Relaxed structures: LaOBr on HfSe2

In the stack, the two sheets are strained by up to about 3% to share a cell.

The stack (Br24Hf16La24O24Se32), relaxed in r2SCAN+rVV10:
120
Lattice="12.8967 0 0 5.8138 15.1957 0 0 0 26.319" pbc="T T F"
Se 5.305 1.883 7.007
Se 11.75 1.881 7.003
Se 2.002 3.783 7.003
Se 8.446 3.78 7.006
Se 5.145 5.679 7.008
Se 11.594 5.682 7.001
Se 8.289 7.581 7.003
Se 14.739 7.579 7.006
Se 4.985 9.48 7.005
Se 11.435 9.479 7.003
Se 8.131 11.379 7.002
Se 14.58 11.378 7.005
Se 11.277 13.277 7.002
Se 17.722 13.28 7.003
Se 7.972 15.176 7.001
Se 14.419 15.179 7.006
Hf 0 -0.001 8.556
Hf 6.448 -0.001 8.56
Hf 3.145 1.898 8.557
Hf 9.594 1.9 8.559
Hf 6.29 3.8 8.561
Hf 12.738 3.8 8.554
Hf 2.985 5.698 8.56
Hf 9.435 5.7 8.556
Hf 6.132 7.599 8.56
Hf 12.578 7.597 8.557
Hf 9.276 9.498 8.557
Hf 15.725 9.497 8.56
Hf 5.973 11.398 8.558
Hf 12.42 11.396 8.557
Hf 9.116 13.294 8.555
Hf 15.566 13.297 8.56
Se 4.287 0.013 10.101
Se 10.74 0.019 10.122
Se 0.986 1.916 10.089
Se 7.435 1.917 10.126
Se 4.13 3.816 10.124
Se 10.583 3.821 10.095
Se 7.279 5.72 10.112
Se 13.721 5.715 10.115
Se 3.973 7.614 10.119
Se 10.415 7.618 10.107
Se 7.114 9.521 10.108
Se 13.567 9.51 10.113
Se 10.266 11.41 10.109
Se 16.709 11.418 10.117
Se 6.962 13.313 10.112
Se 13.405 13.312 10.115
Br 4.856 0.811 13.601
Br 1.037 2.072 13.616
Br 10.114 3.33 13.611
Br 6.301 4.598 13.592
Br 2.493 5.868 13.589
Br 11.58 7.131 13.597
Br 7.764 8.393 13.593
Br 3.944 9.665 13.588
Br 13.023 10.939 13.592
Br 9.205 12.205 13.593
Br 5.391 13.466 13.588
Br 14.48 14.735 13.589
La 11.298 0.802 15.22
La 7.484 2.069 15.218
La 3.672 3.337 15.22
La 12.754 4.603 15.222
La 8.937 5.869 15.221
La 5.123 7.134 15.22
La 14.208 8.4 15.219
La 10.392 9.667 15.22
La 6.576 10.934 15.221
La 15.66 12.2 15.219
La 11.846 13.467 15.22
La 8.03 14.732 15.223
O 0.309 0.169 16.459
O 6.758 0.169 16.452
O 2.945 1.437 16.453
O 9.393 1.436 16.46
O 5.579 2.704 16.46
O 12.027 2.704 16.453
O 1.763 3.969 16.459
O 8.211 3.969 16.452
O 4.398 5.236 16.453
O 10.847 5.237 16.459
O 7.032 6.503 16.459
O 13.481 6.503 16.453
O 3.216 7.768 16.459
O 9.665 7.768 16.452
O 5.851 9.035 16.452
O 12.3 9.035 16.459
O 8.486 10.302 16.458
O 14.934 10.301 16.451
O 4.67 11.567 16.459
O 11.118 11.566 16.452
O 7.304 12.834 16.453
O 13.753 12.834 16.459
O 9.939 14.1 16.458
O 16.387 14.1 16.452
La 4.852 0.803 17.692
La 1.036 2.07 17.691
La 10.119 3.336 17.69
La 6.306 4.601 17.692
La 2.49 5.868 17.692
La 11.573 7.135 17.692
La 7.759 8.401 17.692
La 3.943 9.667 17.692
La 13.027 10.934 17.691
La 9.213 12.2 17.692
La 5.396 13.467 17.692
La 14.479 14.733 17.691
Br 11.299 0.803 19.324
Br 7.485 2.069 19.323
Br 3.67 3.335 19.322
Br 12.753 4.602 19.324
Br 8.938 5.868 19.323
Br 5.124 7.134 19.322
Br 14.206 8.401 19.324
Br 10.391 9.667 19.323
Br 6.577 10.933 19.322
Br 15.66 12.2 19.324
Br 11.845 13.465 19.323
Br 8.031 14.732 19.322
